Relaxed point defects in Sr3CoC3N3 (P63/m)

Each is one defect in a periodic cell, named by the atoms that it adds and removes. Nearby atoms may have rearranged, and its site needn't be the most stable one. Unless it was free, the lattice is the bulk crystal's, which may come from another functional.

Rb in place of one Sr atom (C18Co6N18RbSr17, charge -1), loosely relaxed in r2SCAN:
60
Lattice="8.6797 0 -5.3884 -4.3398 7.5168 -5.3884 4.3398 7.5168 5.3884" pbc="T T T"
N 3.258 5.301 -6.762
Sr 5.382 10.294 -6.753
N 7.273 2.083 -6.743
Sr 6.253 5.253 -6.744
Sr 1.364 7.032 -6.726
N 2.942 9.575 -6.719
N 6.836 7.726 -6.568
C 7.623 8.673 -6.623
N 9.522 2.265 -4.052
C 5.008 10.903 -4.05
Sr 7.655 12.223 -4.059
Co 4.351 12.511 -4.061
C 2.624 12.716 -4.053
Sr 6.748 2.319 -4.038
C 9.27 3.472 -4.047
Sr 3.311 4.693 -4.039
Co 0.081 4.922 -4.045
C -1.65 5.126 -4.037
Co 8.664 5.102 -4.03
C 6.937 5.271 -4.044
N 5.714 5.477 -4.048
C 1.107 6.331 -4.044
C 9.748 6.457 -4.042
N 1.891 7.293 -4.048
Sr 7.288 8.025 -3.99
Rb -1.35 8.053 -4.049
N 5.398 9.728 -4.032
Sr 2.441 9.784 -4.048
C 5.396 13.902 -4.05
N 2.552 0.168 -1.533
C 3.309 1.141 -1.485
C 6.061 2.3 -1.36
Co 4.346 2.544 -1.446
C 3.658 4.137 -1.359
Sr 6.228 5.215 -1.358
Sr 1.359 7.038 -1.362
Sr 10.091 7.044 -1.356
N 6.824 7.701 -1.351
N 2.936 9.593 -1.378
C 10.395 9.827 -1.355
C 8.006 11.649 -1.359
N -1.062 12.848 -1.358
Sr 1.056 2.771 -1.346
N 3.237 5.306 -1.321
C 7.623 8.653 -1.345
C 1.713 9.822 -1.349
Co 8.668 10.039 -1.333
Co -0.004 10.065 -1.281
Sr 5.374 10.303 -1.345
C -0.667 11.667 -1.337
Sr 1.918 12.738 -1.338
Sr 3.282 4.768 1.348
N 5.743 5.412 1.338
N 10.521 7.344 1.344
N 1.92 7.36 1.345
Sr 7.305 7.98 1.276
N 5.396 9.633 1.332
Sr 2.435 9.839 1.33
C 5.042 10.821 1.347
N 1.457 12.763 1.352

Rb in place of one Sr atom (C18Co6N18RbSr17, charge +1), loosely relaxed in r2SCAN:
60
Lattice="8.6797 0 -5.3884 -4.3398 7.5168 -5.3884 4.3398 7.5168 5.3884" pbc="T T T"
N 4.22 7.934 -8.649
N 4.777 7.101 -8.112
N 7.346 2.064 -6.772
N 3.089 5.212 -6.755
Sr 6.301 5.244 -6.847
Sr 1.32 7.053 -6.788
Sr 5.45 10.324 -6.769
N 2.968 9.598 -6.714
N 7.19 7.609 -6.556
Sr 6.849 2.295 -4.063
C 9.521 3.366 -4.081
C 0.734 3.473 -4.09
Sr 3.365 4.712 -4.09
Co -0.162 4.977 -4.074
C -1.84 5.054 -4.109
C 7.071 5.245 -4.077
N 5.855 5.401 -4.093
C 1.015 6.288 -4.075
C 9.674 6.373 -4.052
N 1.782 7.245 -4.089
Rb -1.424 8.215 -4.088
N 5.403 9.635 -4.056
Sr 2.485 9.771 -4.065
C 5.058 10.824 -4.08
Sr 7.739 12.26 -4.076
Co 4.408 12.436 -4.101
C 2.688 12.686 -4.1
C 5.363 13.88 -4.082
Co 8.789 4.873 -4.034
Sr 7.355 8.049 -4.008
N 2.612 0.196 -1.576
C 3.341 1.188 -1.529
Co 4.376 2.591 -1.487
C 6.092 2.324 -1.38
Sr 1.105 2.828 -1.356
C 3.665 4.176 -1.413
Sr 6.304 5.191 -1.368
N 3.171 5.313 -1.384
Sr 1.364 7.091 -1.395
N 6.969 7.663 -1.391
C 7.721 8.654 -1.397
N 2.979 9.552 -1.396
C 1.77 9.847 -1.376
C 10.473 9.834 -1.379
Co 8.742 10.056 -1.399
Sr 5.42 10.294 -1.417
C 7.994 11.626 -1.386
Sr 1.972 12.758 -1.39
N -0.972 12.934 -1.358
Sr 10.139 7.069 -1.344
Co 0.059 10.138 -1.291
C -0.602 11.746 -1.348
C -0.901 8.689 -1.236
Sr 7.357 7.988 1.234
Sr 3.359 4.742 1.327
N 5.816 5.423 1.272
N 1.765 7.329 1.315
N 10.335 7.429 1.309
Sr 2.426 9.839 1.3
N 5.541 9.855 1.281

Rb in place of one Sr atom (C18Co6N18RbSr17, atomic moments summing to 0.3 μB), loosely relaxed in r2SCAN:
60
Lattice="8.6797 0 -5.3884 -4.3398 7.5168 -5.3884 4.3398 7.5168 5.3884" pbc="T T T"
N 3.258 5.3 -6.763
N 7.267 2.099 -6.736
Sr 6.256 5.224 -6.748
Sr 1.364 7.021 -6.724
N 2.937 9.581 -6.717
Sr 5.359 10.322 -6.75
N 6.855 7.705 -6.572
C 7.613 8.667 -6.617
Sr 6.767 2.327 -4.052
Sr 3.305 4.71 -4.061
Rb -1.346 8.065 -4.057
Sr 2.448 9.792 -4.057
C 5.016 10.907 -4.052
Co 4.353 12.512 -4.055
C 2.625 12.689 -4.057
N 9.536 2.267 -4.048
C 9.285 3.474 -4.043
Co 0.086 4.929 -4.039
C -1.649 5.112 -4.043
Co 8.675 5.102 -4.04
C 6.947 5.253 -4.047
N 5.721 5.444 -4.05
C 1.102 6.344 -4.039
C 9.75 6.464 -4.043
N 1.874 7.316 -4.042
Sr 7.267 7.997 -3.965
N 5.41 9.733 -4.038
Sr 7.642 12.24 -4.036
C 5.392 13.908 -4.049
N 2.566 0.164 -1.529
C 3.307 1.14 -1.489
C 6.062 2.298 -1.358
Co 4.343 2.551 -1.442
C 3.658 4.151 -1.364
Sr 6.248 5.215 -1.362
Sr 1.339 7.013 -1.361
Sr 10.07 7.049 -1.355
N 2.928 9.62 -1.375
C 8.005 11.647 -1.359
N -1.054 12.855 -1.362
Sr 1.042 2.772 -1.346
N 3.239 5.313 -1.322
N 6.823 7.699 -1.35
C 7.619 8.654 -1.345
C 1.71 9.824 -1.34
C 10.386 9.828 -1.35
Co 8.662 10.037 -1.346
Co -0.014 10.067 -1.289
Sr 5.385 10.324 -1.344
C -0.663 11.682 -1.34
Sr 1.951 12.739 -1.341
Sr 3.268 4.77 1.339
N 5.738 5.346 1.339
N 1.915 7.372 1.34
Sr 7.293 7.963 1.265
N 5.405 9.64 1.332
C 5.05 10.828 1.347
N 1.457 12.727 1.342
N 10.495 7.367 1.351
Sr 2.458 9.835 1.363
